Crystal record: Ba3SrMg2S4Br4 (Amm2)

This crystal was derived from Ba2MgS2Br2 (I4/mmm; itself a constructed crystal) by replacing 25% of the Ba by Sr in an ordered pattern.

How was it computed?
The geometry is from HSE06 (VASP, 520 eV cutoff) under symmetry constraints. Values from r2SCAN (VASP) and the machine-learned potential PET-MAD-S 1.6 follow a separate relaxation.

Computing times, on virtual CPUs of a shared Intel Xeon server
Method | k-points | One run
HSE06 (VASP) | 2×2×2 | 5.7 min on 12 CPUs
r2SCAN (VASP) | 4×4×4 | 3.3 min on 8 CPUs
TASK (VASP) | 4×4×4 | 9.2 min on 2 CPUs
DD-RSH-CAM (VASP) | 2×2×2 | 3.3 min on 16 CPUs
PET-MAD-S 1.6 | n/a | under 1 s on 1 CPU
One run is the wall time to compute the 14-atom cell from scratch, at fixed geometry with those k-points, plus any analysis of its bands, orbitals and charges, which differs between methods. One run of DD-RSH-CAM (VASP) leaves out the run for its permittivity. Semilocal runs correct the energies, forces and stresses of HSE06 (VASP) for a coarse k-mesh, and a single run's time leaves them out.

The formation energy's elemental references include the Br2 molecule and the S8 molecule. The HSE06 k-mesh is coarse, which can put its gap about 0.1 eV off.

Where are the atoms?
{"space_group": "Amm2 (No. 38)", "abc_angstrom": [6.997, 6.995, 16.474], "angles": [90, 90, 90], "sites": [["Mg", "2a", 0, 0, 0.0068], ["Mg", "2b", 0.5, 0, 0.5041], ["S", "8f", 0.2477, 0.2514, 0.0015], ["Br", "2a", 0, 0, 0.8096], ["Br", "2b", 0.5, 0, 0.3217], ["Br", "2b", 0.5, 0, 0.6793], ["Br", "2a", 0, 0, 0.179], ["Sr", "2a", 0, 0, 0.6116], ["Ba", "2b", 0.5, 0, 0.1212], ["Ba", "2b", 0.5, 0, 0.8813], ["Ba", "2a", 0, 0, 0.3794]]}

What does the calculation predict?
Property | HSE06 | r2SCAN | PET-MAD-S 1.6
Band gap (eV) | 3.48 | 2.98 | n/a
Formation energy (eV/atom) | −2.124 | −2.271 | −2.309
Volume per atom (Å³) | 28.80 | 28.83 | 28.84
Harmonic-mean electron mass (m_e) | n/a | 0.748 | n/a

In HSE06 the gap is direct in this ordered cell; the valence edge is mainly S p.

What is known of its stability?
At 0 K, PET-MAD-S 1.6 finds it unstable, with imaginary vibration at the zone centre (down to 27i cm⁻¹).